Relaxed structures from a DFT study of the reaction O-InMe2* + H2O + H2O → O-InMe(OH)* + CH4 + H2O (co-reactant's ligand exchange; following O-H* + InMe3 → O-InMe2* + CH4; the grafted In is bonded to one O and one OH of the surface) on α-cristobalite SiO2(101) with 4.9 single silanols per nm²

They can include metastable forms and reference structures, such as a clean host or a free molecule. Learned potentials proposed many of the starting structures, and made any amorphous part.

A slab (C2H25InO66Si32), relaxed in r2SCAN+rVV10 with the first 40 atoms held:
126
Lattice="12.8567 0 0 -2.0524 12.6918 0 0 0 25" pbc="T T F"
H 7.08 2.814 6
H 3.353 5.987 6
H -0.375 9.16 6
H 8.755 12.333 6
H 1.73 0.184 6.474
H 10.859 3.357 6.474
H 7.132 6.53 6.474
H 3.405 9.703 6.474
O 5.86 1.102 7.332
O 2.133 4.275 7.332
O 11.262 7.448 7.332
O 7.535 10.621 7.332
Si 6.589 2.542 7.355
Si 2.862 5.715 7.355
Si -0.866 8.888 7.355
Si 8.264 12.061 7.355
Si 2.254 0.294 7.843
O 9.266 0.518 7.774
Si 11.383 3.467 7.843
O 5.539 3.691 7.774
Si 7.656 6.64 7.843
O 1.812 6.864 7.774
Si 3.929 9.813 7.843
O 10.942 10.037 7.774
O 0 2.816 7.898
O 9.129 5.989 7.898
O 5.402 9.162 7.898
O 1.675 12.335 7.898
Si 5.232 0.017 8.345
O 2.383 1.84 8.29
Si 1.505 3.19 8.345
O 11.512 5.013 8.29
Si 10.634 6.363 8.345
O 7.785 8.186 8.29
Si 6.907 9.536 8.345
O 4.058 11.358 8.29
O 7.806 2.577 8.414
O 4.078 5.75 8.414
O 0.351 8.923 8.414
O 9.48 12.096 8.414
Si 10.78 11.239 8.848
Si 9.107 1.72 8.853
O 10.407 2.677 8.864
Si 5.375 4.89 8.857
O 6.679 5.845 8.865
Si 1.648 8.069 8.857
O 2.959 9.012 8.864
O -0.776 12.195 8.865
O 5.292 0.66 9.817
O 1.525 3.837 9.82
O 10.658 7 9.826
O 6.908 10.156 9.837
O 10.57 10.665 10.343
O 8.949 1.149 10.361
O 5.171 4.314 10.355
O 1.422 7.541 10.367
Si 4.602 0.373 11.243
O 0.045 2.183 11.223
O 9.177 5.35 11.233
O 1.81 11.632 11.187
Si 0.857 3.588 11.26
Si 9.986 6.754 11.265
O 5.531 8.49 11.335
Si 6.286 9.923 11.306
O 3.557 1.572 11.533
O -0.145 4.801 11.608
O 8.985 7.974 11.604
O 5.269 11.127 11.659
Si 9.4 1.377 11.898
Si 5.624 4.487 11.902
Si 1.901 7.739 11.903
Si -1.752 10.881 11.855
O 7.115 3.912 12.13
O 3.367 7.083 12.084
O -0.288 10.268 12.054
O 10.868 0.77 12.218
O -1.665 12.449 12.237
O 9.5 2.943 12.271
O 5.704 6.044 12.32
O 5.759 0.433 12.379
Si 12.435 1.143 12.379
O 2.023 3.569 12.379
Si 8.653 4.315 12.373
O 11.138 6.76 12.398
Si 4.905 7.443 12.4
O 2.04 9.277 12.365
O 7.484 9.974 12.394
Si 1.241 10.702 12.416
Si 3.32 2.655 12.713
O 8.365 0.572 12.848
O 4.597 3.647 12.835
Si -0.389 5.915 12.76
Si 8.798 9.098 12.753
O 10.06 10.116 12.84
Si 5.023 12.28 12.772
O 0.867 6.927 12.854
O -0.151 1.813 13.838
O 8.856 5.017 13.831
O 1.422 11.505 13.775
O 5.117 8.129 13.861
H 3.171 0.902 14.081
H 0.77 1.776 14.142
O 2.942 1.849 14.076
H 9.755 4.996 14.185
O -0.734 5.188 14.175
O 8.58 8.42 14.21
O 4.728 11.62 14.228
H 8.4 12.317 14.209
H -0.355 4.317 14.337
H 8.587 7.458 14.266
H 4.456 7.983 14.544
H 9.416 11.256 14.604
H 5.467 11.034 14.691
H 6.537 9.403 14.931
O 8.643 11.729 14.935
H 2.594 8.654 15.006
H 7.296 10.703 15.32
O 6.429 10.241 15.403
In 2.762 11.325 15.405
H 5.188 1.29 15.688
C 2.873 9.231 15.889
H 3.879 8.984 16.23
C 4.797 0.541 16.376
H 3.789 0.83 16.669
H 2.175 8.985 16.688
H 5.429 0.509 17.262

A slab (C2H25InO66Si32), relaxed in r2SCAN+rVV10 with the first 40 atoms held:
126
Lattice="12.8567 0 0 -2.0524 12.6918 0 0 0 25" pbc="T T F"
H 7.08 2.814 6
H 3.353 5.987 6
H -0.375 9.16 6
H 8.755 12.333 6
H 1.73 0.184 6.474
H 10.859 3.357 6.474
H 7.132 6.53 6.474
H 3.405 9.703 6.474
O 5.86 1.102 7.332
O 2.133 4.275 7.332
O 11.262 7.448 7.332
O 7.535 10.621 7.332
Si 6.589 2.542 7.355
Si 2.862 5.715 7.355
Si -0.866 8.888 7.355
Si 8.264 12.061 7.355
Si 2.254 0.294 7.843
O 9.266 0.518 7.774
Si 11.383 3.467 7.843
O 5.539 3.691 7.774
Si 7.656 6.64 7.843
O 1.812 6.864 7.774
Si 3.929 9.813 7.843
O 10.942 10.037 7.774
O 0 2.816 7.898
O 9.129 5.989 7.898
O 5.402 9.162 7.898
O 1.675 12.335 7.898
Si 5.232 0.017 8.345
O 2.383 1.84 8.29
Si 1.505 3.19 8.345
O 11.512 5.013 8.29
Si 10.634 6.363 8.345
O 7.785 8.186 8.29
Si 6.907 9.536 8.345
O 4.058 11.358 8.29
O 7.806 2.577 8.414
O 4.078 5.75 8.414
O 0.351 8.923 8.414
O 9.48 12.096 8.414
Si 9.104 1.719 8.85
O 10.407 2.674 8.865
Si 5.377 4.893 8.857
O 6.681 5.846 8.865
Si 1.65 8.071 8.864
O 2.96 9.014 8.861
Si 10.774 11.237 8.851
O -0.776 12.189 8.865
O 5.309 0.638 9.826
O 1.522 3.803 9.84
O 10.654 6.996 9.827
O 6.939 10.172 9.823
O 8.898 1.144 10.345
O 10.515 10.671 10.339
O 5.184 4.34 10.368
O 1.456 7.566 10.39
Si 4.599 0.353 11.242
O 9.188 5.327 11.235
O 5.499 8.477 11.228
O 1.751 11.644 11.17
O 0.035 2.153 11.26
Si 0.859 3.548 11.285
Si 9.977 6.743 11.263
Si 6.265 9.906 11.256
O 3.584 1.587 11.505
O -0.121 4.781 11.636
O 8.956 7.945 11.601
O 5.23 11.101 11.583
Si 9.366 1.347 11.88
Si 5.631 4.525 11.915
Si 1.895 7.789 11.94
Si 11.037 10.847 11.861
O -0.352 10.22 11.997
O 10.83 0.723 12.12
O 7.113 3.944 12.172
O 3.371 7.178 12.178
O 9.482 2.91 12.269
O 5.697 6.081 12.345
O -1.703 12.408 12.272
O 5.728 0.363 12.409
Si 12.374 1.093 12.38
O 2.019 3.502 12.417
Si 8.67 4.299 12.383
O 11.131 6.749 12.394
Si 4.927 7.499 12.397
O 1.987 9.332 12.402
O 7.418 9.941 12.389
Si 1.145 10.732 12.392
Si 3.36 2.643 12.703
Si 8.732 9.07 12.748
Si 5.02 12.218 12.734
O 8.305 0.567 12.819
O 4.599 3.679 12.841
Si -0.387 5.917 12.761
O 10.009 10.057 12.838
O 0.854 6.943 12.854
O 1.214 11.595 13.726
O 8.914 4.984 13.845
O 5.18 8.25 13.83
O -0.286 1.766 13.854
H 3.195 0.8 13.951
O 3.162 1.779 14.079
H 4.934 10.485 14.139
H 9.828 4.959 14.164
O -0.742 5.205 14.185
H 6.087 8.208 14.167
O 8.373 8.346 14.164
O 4.861 11.45 14.17
H 0.541 1.569 14.307
H 8.729 7.463 14.313
H -0.346 4.346 14.363
H 1.13 8.312 15.297
H 2.798 8.898 15.286
H 4.318 2.102 15.429
H 3.769 11.853 15.505
C 1.843 8.959 15.808
In 1.167 10.99 15.777
H 5.723 2.522 15.909
H -1.165 12.344 15.996
O 4.947 2.019 16.172
O 3.103 12.053 16.194
H 5.12 0.35 16.253
H 2.223 0.709 16.506
C -0.244 12.395 16.579
H 1.972 8.602 16.829
H -0.485 12.192 17.621

A slab (C2H25InO66Si32), relaxed in r2SCAN+rVV10 with the first 40 atoms held:
126
Lattice="12.8567 0 0 -2.0524 12.6918 0 0 0 25" pbc="T T F"
H 7.08 2.814 6
H 3.353 5.987 6
H -0.375 9.16 6
H 8.755 12.333 6
H 1.73 0.184 6.474
H 10.859 3.357 6.474
H 7.132 6.53 6.474
H 3.405 9.703 6.474
O 5.86 1.102 7.332
O 2.133 4.275 7.332
O 11.262 7.448 7.332
O 7.535 10.621 7.332
Si 6.589 2.542 7.355
Si 2.862 5.715 7.355
Si -0.866 8.888 7.355
Si 8.264 12.061 7.355
Si 2.254 0.294 7.843
O 9.266 0.518 7.774
Si 11.383 3.467 7.843
O 5.539 3.691 7.774
Si 7.656 6.64 7.843
O 1.812 6.864 7.774
Si 3.929 9.813 7.843
O 10.942 10.037 7.774
O 0 2.816 7.898
O 9.129 5.989 7.898
O 5.402 9.162 7.898
O 1.675 12.335 7.898
Si 5.232 0.017 8.345
O 2.383 1.84 8.29
Si 1.505 3.19 8.345
O 11.512 5.013 8.29
Si 10.634 6.363 8.345
O 7.785 8.186 8.29
Si 6.907 9.536 8.345
O 4.058 11.358 8.29
O 7.806 2.577 8.414
O 4.078 5.75 8.414
O 0.351 8.923 8.414
O 9.48 12.096 8.414
Si 9.105 1.72 8.851
O 10.408 2.674 8.865
Si 5.377 4.893 8.857
O 6.682 5.845 8.865
Si 1.65 8.07 8.864
O 2.959 9.015 8.861
Si 10.774 11.237 8.851
O -0.776 12.189 8.866
O 5.305 0.635 9.829
O 1.528 3.801 9.841
O 10.66 6.996 9.826
O 6.938 10.171 9.824
O 10.511 10.672 10.339
O 8.901 1.156 10.351
O 5.178 4.342 10.366
O 1.456 7.56 10.387
Si 4.597 0.347 11.245
O 0.041 2.139 11.246
O 9.192 5.316 11.218
O 5.488 8.479 11.224
O 1.746 11.639 11.173
Si 0.859 3.538 11.281
Si 9.979 6.733 11.258
Si 6.263 9.903 11.256
O 3.583 1.579 11.518
O -0.129 4.766 11.63
O 8.954 7.934 11.594
O 5.232 11.101 11.586
Si 9.361 1.354 11.889
Si 5.628 4.528 11.912
Si 1.89 7.779 11.939
Si 11.028 10.841 11.863
O -0.359 10.216 12
O 10.827 0.733 12.132
O 7.11 3.946 12.156
O 3.368 7.172 12.183
O 9.476 2.915 12.291
O 5.7 6.084 12.341
O -1.715 12.401 12.283
O 5.724 0.354 12.413
Si 12.374 1.093 12.378
O 2.01 3.49 12.423
Si 8.662 4.305 12.377
O 11.13 6.736 12.393
Si 4.923 7.498 12.394
O 1.978 9.32 12.403
O 7.415 9.926 12.39
Si 1.139 10.723 12.392
Si 3.362 2.645 12.708
Si 8.729 9.053 12.745
Si 5.02 12.217 12.739
O 8.304 0.566 12.823
O 4.589 3.69 12.836
Si -0.39 5.9 12.757
O 10.002 10.044 12.838
O 0.85 6.928 12.851
O 1.211 11.578 13.732
O -0.276 1.782 13.845
O 8.898 5.025 13.825
O 5.177 8.249 13.828
H 3.195 0.811 13.966
O 3.163 1.788 14.092
H 4.933 10.478 14.134
H 9.801 4.978 14.167
O -0.727 5.177 14.18
H 6.086 8.208 14.16
O 8.378 8.313 14.155
O 4.861 11.444 14.174
H 0.577 1.626 14.266
H -0.4 4.279 14.301
H 8.679 7.402 14.257
H 1.135 8.251 15.275
H 2.805 8.832 15.26
H 4.268 2.077 15.497
H 3.78 11.836 15.514
C 1.851 8.895 15.784
In 1.179 10.928 15.763
H -1.167 12.254 16.054
O 4.919 1.953 16.213
O 3.105 11.995 16.207
H 5.09 0.286 16.3
H 2.222 0.63 16.526
C -0.23 12.31 16.611
H 1.981 8.539 16.805
H 4.607 2.472 16.957
H -0.44 12.103 17.659

A slab (C2H25InO66Si32), relaxed in r2SCAN+rVV10 with the first 40 atoms held:
126
Lattice="12.8567 0 0 -2.0524 12.6918 0 0 0 25" pbc="T T F"
H 7.08 2.814 6
H 3.353 5.987 6
H -0.375 9.16 6
H 8.755 12.333 6
H 1.73 0.184 6.474
H 10.859 3.357 6.474
H 7.132 6.53 6.474
H 3.405 9.703 6.474
O 5.86 1.102 7.332
O 2.133 4.275 7.332
O 11.262 7.448 7.332
O 7.535 10.621 7.332
Si 6.589 2.542 7.355
Si 2.862 5.715 7.355
Si -0.866 8.888 7.355
Si 8.264 12.061 7.355
Si 2.254 0.294 7.843
O 9.266 0.518 7.774
Si 11.383 3.467 7.843
O 5.539 3.691 7.774
Si 7.656 6.64 7.843
O 1.812 6.864 7.774
Si 3.929 9.813 7.843
O 10.942 10.037 7.774
O 0 2.816 7.898
O 9.129 5.989 7.898
O 5.402 9.162 7.898
O 1.675 12.335 7.898
Si 5.232 0.017 8.345
O 2.383 1.84 8.29
Si 1.505 3.19 8.345
O 11.512 5.013 8.29
Si 10.634 6.363 8.345
O 7.785 8.186 8.29
Si 6.907 9.536 8.345
O 4.058 11.358 8.29
O 7.806 2.577 8.414
O 4.078 5.75 8.414
O 0.351 8.923 8.414
O 9.48 12.096 8.414
Si 5.382 4.896 8.843
Si 9.101 1.717 8.851
O 10.408 2.669 8.866
O 6.681 5.852 8.864
Si 1.651 8.068 8.861
O 2.955 9.019 8.861
Si 10.775 11.236 8.851
O -0.777 12.191 8.865
O 5.223 0.626 9.849
O 1.536 3.794 9.843
O 10.665 7.003 9.824
O 6.975 10.196 9.808
O 8.852 1.146 10.34
O 5.22 4.32 10.341
O 10.536 10.65 10.334
O 1.482 7.52 10.375
O 9.285 5.288 11.244
O 5.475 8.523 11.154
Si 6.277 9.927 11.223
Si 4.587 0.386 11.318
O 0.064 2.146 11.277
Si 0.872 3.546 11.29
Si 10.022 6.731 11.272
O 1.724 11.685 11.317
O 5.255 11.131 11.536
O -0.126 4.773 11.617
O 8.968 7.905 11.621
O 3.625 1.63 11.706
Si 9.386 1.301 11.859
Si 5.727 4.571 11.856
Si 1.951 7.731 11.917
Si 11.053 10.822 11.858
O 10.851 0.65 11.98
O -0.342 10.181 12.02
O 7.183 3.94 12.129
O 5.842 6.141 12.209
O 3.437 7.131 12.153
O 9.529 2.855 12.279
Si 4.99 7.504 12.324
O 2.039 9.281 12.346
O -1.68 12.383 12.263
O 5.775 0.385 12.43
Si 12.369 1.06 12.355
O 2.026 3.555 12.43
Si 8.742 4.26 12.38
O 11.188 6.773 12.392
O 7.415 9.918 12.371
Si 1.157 10.648 12.454
Si 8.734 9.055 12.739
Si 5.044 12.202 12.727
O 8.362 0.511 12.839
Si 3.413 2.815 12.785
O 4.66 3.837 12.816
Si -0.352 5.904 12.755
O 0.923 6.892 12.85
O 10.008 10.041 12.826
O 12.495 1.703 13.835
O 8.971 4.939 13.844
O 5.29 8.227 13.762
O 1.217 11.32 13.893
H 6.207 8.161 14.073
H 5.076 10.44 14.099
O 4.785 11.365 14.115
H 9.882 4.914 14.17
O -0.714 5.182 14.172
O 8.35 8.356 14.164
O 3.253 2.26 14.315
H -0.321 4.318 14.338
H 0.195 1.158 14.436
H 8.759 7.507 14.363
H -0.083 12.34 14.507
H 4.077 2.081 14.784
H 2.129 1.074 14.995
O 1.552 0.295 15.13
H 5.596 0.964 15.266
H 3.639 8.659 15.393
H 1.877 8.576 15.585
In 2.521 11.157 15.565
C 2.786 9.07 15.928
C 5.162 0.459 16.133
H -0.015 11.972 16.421
H 4.316 1.025 16.529
H 5.934 0.428 16.901
O 0.489 11.247 16.867
H 2.907 8.882 16.995
H 0.53 11.47 17.801

A slab (CH19InO65Si32), relaxed in r2SCAN+rVV10 with the first 40 atoms held:
118
Lattice="12.8567 0 0 -2.0524 12.6918 0 0 0 25" pbc="T T F"
H 7.08 2.814 6
H 3.353 5.987 6
H -0.375 9.16 6
H 8.755 12.333 6
H 1.73 0.184 6.474
H 10.859 3.357 6.474
H 7.132 6.53 6.474
H 3.405 9.703 6.474
O 5.86 1.102 7.332
O 2.133 4.275 7.332
O 11.262 7.448 7.332
O 7.535 10.621 7.332
Si 6.589 2.542 7.355
Si 2.862 5.715 7.355
Si -0.866 8.888 7.355
Si 8.264 12.061 7.355
Si 2.254 0.294 7.843
O 9.266 0.518 7.774
Si 11.383 3.467 7.843
O 5.539 3.691 7.774
Si 7.656 6.64 7.843
O 1.812 6.864 7.774
Si 3.929 9.813 7.843
O 10.942 10.037 7.774
O 0 2.816 7.898
O 9.129 5.989 7.898
O 5.402 9.162 7.898
O 1.675 12.335 7.898
Si 5.232 0.017 8.345
O 2.383 1.84 8.29
Si 1.505 3.19 8.345
O 11.512 5.013 8.29
Si 10.634 6.363 8.345
O 7.785 8.186 8.29
Si 6.907 9.536 8.345
O 4.058 11.358 8.29
O 7.806 2.577 8.414
O 4.078 5.75 8.414
O 0.351 8.923 8.414
O 9.48 12.096 8.414
Si 9.108 1.72 8.854
O 10.407 2.678 8.865
Si 5.378 4.894 8.856
O 6.68 5.849 8.863
Si 1.65 8.065 8.853
O 2.954 9.019 8.863
Si 10.777 11.236 8.852
O -0.776 12.191 8.864
O 5.222 0.644 9.837
O 1.519 3.84 9.817
O 10.655 7.008 9.822
O 6.956 10.179 9.82
O 1.463 7.486 10.35
O 10.548 10.653 10.339
O 8.94 1.15 10.361
O 5.195 4.342 10.364
O 0.079 2.172 11.247
O 9.193 5.346 11.233
O 5.453 8.526 11.207
Si 6.262 9.927 11.242
Si 4.54 0.423 11.289
Si 0.853 3.597 11.261
Si 9.978 6.764 11.259
O 1.691 11.711 11.277
O 5.25 11.149 11.549
O -0.178 4.802 11.583
O 8.952 7.967 11.59
O 3.582 1.665 11.655
Si 9.412 1.37 11.897
Si 5.653 4.559 11.904
Si 1.918 7.721 11.887
Si 11.052 10.85 11.867
O -0.349 10.202 12.063
O 10.879 0.778 12.186
O 7.126 3.953 12.163
O 3.394 7.115 12.152
O -1.675 12.416 12.233
O 9.492 2.934 12.28
O 5.778 6.131 12.28
O 2.038 9.282 12.256
O 5.738 0.409 12.397
Si 12.445 1.121 12.39
O 2.011 3.648 12.379
Si 8.675 4.321 12.384
O 11.13 6.783 12.395
Si 4.937 7.503 12.362
O 7.392 9.943 12.399
Si 1.172 10.653 12.414
Si -0.398 5.921 12.735
Si 8.726 9.085 12.741
Si 5.028 12.276 12.678
O 8.346 0.566 12.827
Si 3.324 2.794 12.804
O 0.869 6.921 12.83
O 9.987 10.087 12.83
O 4.603 3.795 12.857
O 8.922 5.017 13.84
O 5.184 8.246 13.806
O -0.132 1.781 13.852
O 1.34 11.282 13.859
H 0.793 1.767 14.15
H 6.087 8.159 14.147
H 5.103 10.544 14.114
O 4.749 11.449 14.103
O 2.938 2.163 14.229
H 9.836 4.981 14.159
O -0.746 5.195 14.153
O 8.373 8.35 14.154
H -0.328 4.345 14.329
H 8.728 7.464 14.288
H 3.606 1.626 14.749
In 2.74 11.428 15.299
O 4.673 0.744 15.522
H 3.563 8.993 16.037
H 5.146 1.142 16.255
C 3.248 9.848 16.633
H 2.38 9.573 17.229
H 4.058 10.157 17.291

A slab (CH19InO65Si32), relaxed in r2SCAN+rVV10 with the first 40 atoms held:
118
Lattice="12.8567 0 0 -2.0524 12.6918 0 0 0 25" pbc="T T F"
H 7.08 2.814 6
H 3.353 5.987 6
H -0.375 9.16 6
H 8.755 12.333 6
H 1.73 0.184 6.474
H 10.859 3.357 6.474
H 7.132 6.53 6.474
H 3.405 9.703 6.474
O 5.86 1.102 7.332
O 2.133 4.275 7.332
O 11.262 7.448 7.332
O 7.535 10.621 7.332
Si 6.589 2.542 7.355
Si 2.862 5.715 7.355
Si -0.866 8.888 7.355
Si 8.264 12.061 7.355
Si 2.254 0.294 7.843
O 9.266 0.518 7.774
Si 11.383 3.467 7.843
O 5.539 3.691 7.774
Si 7.656 6.64 7.843
O 1.812 6.864 7.774
Si 3.929 9.813 7.843
O 10.942 10.037 7.774
O 0 2.816 7.898
O 9.129 5.989 7.898
O 5.402 9.162 7.898
O 1.675 12.335 7.898
Si 5.232 0.017 8.345
O 2.383 1.84 8.29
Si 1.505 3.19 8.345
O 11.512 5.013 8.29
Si 10.634 6.363 8.345
O 7.785 8.186 8.29
Si 6.907 9.536 8.345
O 4.058 11.358 8.29
O 7.806 2.577 8.414
O 4.078 5.75 8.414
O 0.351 8.923 8.414
O 9.48 12.096 8.414
Si 9.108 1.72 8.853
O 10.407 2.678 8.864
Si 5.378 4.893 8.856
O 6.68 5.849 8.863
Si 1.65 8.065 8.854
O 2.954 9.019 8.863
Si 10.777 11.236 8.852
O -0.776 12.191 8.864
O 5.222 0.645 9.837
O 1.519 3.841 9.816
O 10.655 7.008 9.822
O 6.953 10.179 9.82
O 10.546 10.653 10.338
O 8.942 1.147 10.359
O 5.196 4.338 10.363
O 1.466 7.488 10.351
O 0.076 2.177 11.249
O 9.186 5.354 11.236
O 5.45 8.531 11.213
Si 6.26 9.931 11.243
Si 4.54 0.426 11.288
Si 0.852 3.601 11.261
Si 9.976 6.769 11.259
O 1.692 11.714 11.277
O -0.177 4.808 11.582
O 8.955 7.977 11.588
O 5.25 11.155 11.552
O 3.581 1.668 11.653
Si 9.415 1.373 11.894
Si 5.653 4.558 11.903
Si 1.919 7.725 11.889
Si 11.052 10.853 11.865
O -0.35 10.203 12.057
O 10.88 0.779 12.188
O 7.125 3.953 12.167
O 3.394 7.119 12.161
O -1.673 12.42 12.227
O 9.495 2.938 12.269
O 5.777 6.131 12.272
O 2.038 9.286 12.257
O 5.737 0.415 12.398
Si 12.446 1.124 12.391
O 2.011 3.651 12.378
Si 8.675 4.323 12.384
O 11.128 6.786 12.396
Si 4.939 7.503 12.365
O 7.392 9.949 12.399
Si 1.169 10.656 12.413
Si -0.399 5.926 12.735
Si 8.727 9.093 12.741
Si 5.028 12.284 12.678
O 8.345 0.575 12.826
Si 3.323 2.795 12.803
O 0.866 6.928 12.83
O 9.988 10.094 12.831
O 4.602 3.795 12.856
O 8.927 5.01 13.843
O 5.193 8.236 13.813
O -0.128 1.778 13.853
O 1.331 11.285 13.858
H 0.797 1.766 14.149
H 6.101 8.154 14.143
H 5.122 10.567 14.132
O 4.75 11.464 14.108
O 2.936 2.163 14.227
H 9.842 4.976 14.156
O -0.747 5.2 14.153
O 8.369 8.359 14.154
H -0.319 4.356 14.336
H 8.744 7.484 14.304
H 3.598 1.622 14.749
In 2.732 11.423 15.297
O 4.647 0.734 15.54
H 3.629 9.002 15.983
H 5.163 1.141 16.239
C 3.252 9.818 16.598
H 2.37 9.483 17.14
H 4.018 10.133 17.303

A slab (CH19InO65Si32), relaxed in r2SCAN+rVV10 with the first 40 atoms held:
118
Lattice="12.8567 0 0 -2.0524 12.6918 0 0 0 25" pbc="T T F"
H 7.08 2.814 6
H 3.353 5.987 6
H -0.375 9.16 6
H 8.755 12.333 6
H 1.73 0.184 6.474
H 10.859 3.357 6.474
H 7.132 6.53 6.474
H 3.405 9.703 6.474
O 5.86 1.102 7.332
O 2.133 4.275 7.332
O 11.262 7.448 7.332
O 7.535 10.621 7.332
Si 6.589 2.542 7.355
Si 2.862 5.715 7.355
Si -0.866 8.888 7.355
Si 8.264 12.061 7.355
Si 2.254 0.294 7.843
O 9.266 0.518 7.774
Si 11.383 3.467 7.843
O 5.539 3.691 7.774
Si 7.656 6.64 7.843
O 1.812 6.864 7.774
Si 3.929 9.813 7.843
O 10.942 10.037 7.774
O 0 2.816 7.898
O 9.129 5.989 7.898
O 5.402 9.162 7.898
O 1.675 12.335 7.898
Si 5.232 0.017 8.345
O 2.383 1.84 8.29
Si 1.505 3.19 8.345
O 11.512 5.013 8.29
Si 10.634 6.363 8.345
O 7.785 8.186 8.29
Si 6.907 9.536 8.345
O 4.058 11.358 8.29
O 7.806 2.577 8.414
O 4.078 5.75 8.414
O 0.351 8.923 8.414
O 9.48 12.096 8.414
Si 9.109 1.722 8.848
O 10.408 2.678 8.864
Si 5.378 4.891 8.853
O 6.679 5.849 8.863
Si 1.649 8.064 8.852
O 2.954 9.018 8.864
Si 10.777 11.236 8.851
O -0.776 12.19 8.865
O 5.241 0.673 9.817
O 1.547 3.82 9.83
O 10.681 7.011 9.819
O 6.882 10.174 9.838
O 5.201 4.305 10.347
O 1.452 7.474 10.343
O 10.544 10.651 10.336
O 8.951 1.144 10.351
O 0.144 2.118 11.246
O 9.234 5.322 11.2
O 1.803 11.639 11.207
Si 4.582 0.388 11.261
Si 0.911 3.545 11.283
Si 10.02 6.737 11.257
O 5.528 8.477 11.305
Si 6.296 9.898 11.315
O -0.126 4.737 11.627
O 8.995 7.928 11.609
O 3.564 1.572 11.655
Si 11.104 10.812 11.848
O 5.265 11.067 11.77
Si 9.47 1.37 11.868
Si 5.698 4.487 11.878
Si 1.954 7.667 11.871
O -0.283 10.172 11.963
O 10.925 0.737 12.131
O 7.182 3.886 12.096
O 3.423 7.028 12.076
O 5.793 0.437 12.342
O 9.584 2.931 12.251
Si 8.719 4.292 12.344
O 5.811 6.048 12.275
O 2.092 9.223 12.262
Si 1.235 10.605 12.341
O -1.622 12.371 12.25
Si 12.486 1.071 12.377
O 2.063 3.567 12.416
O 11.177 6.734 12.386
Si 4.955 7.411 12.391
O 7.5 9.939 12.39
Si 5.071 12.328 12.745
O 8.401 0.609 12.823
Si 3.382 2.706 12.809
O 4.674 3.685 12.831
Si -0.355 5.879 12.751
O 0.914 6.878 12.832
Si 8.801 9.053 12.759
O 10.089 10.026 12.838
O -0.133 1.729 13.848
O 8.929 4.992 13.806
O 1.378 11.284 13.77
O 5.072 8.043 13.886
H 9.834 4.958 14.145
H 0.775 1.678 14.182
O -0.709 5.182 14.183
H 5.964 8.195 14.219
O 8.464 8.333 14.18
O 3.066 2.067 14.254
H 8.728 7.411 14.272
O 4.802 11.797 14.304
H -0.301 4.329 14.364
H 3.726 1.496 14.719
H 4.8 12.567 14.9
In 2.722 11.185 15.255
O 4.853 0.512 15.639
H 3.574 8.738 15.836
C 3.146 9.503 16.482
H 4.792 0.775 16.561
H 2.226 9.138 16.933
H 3.857 9.776 17.258
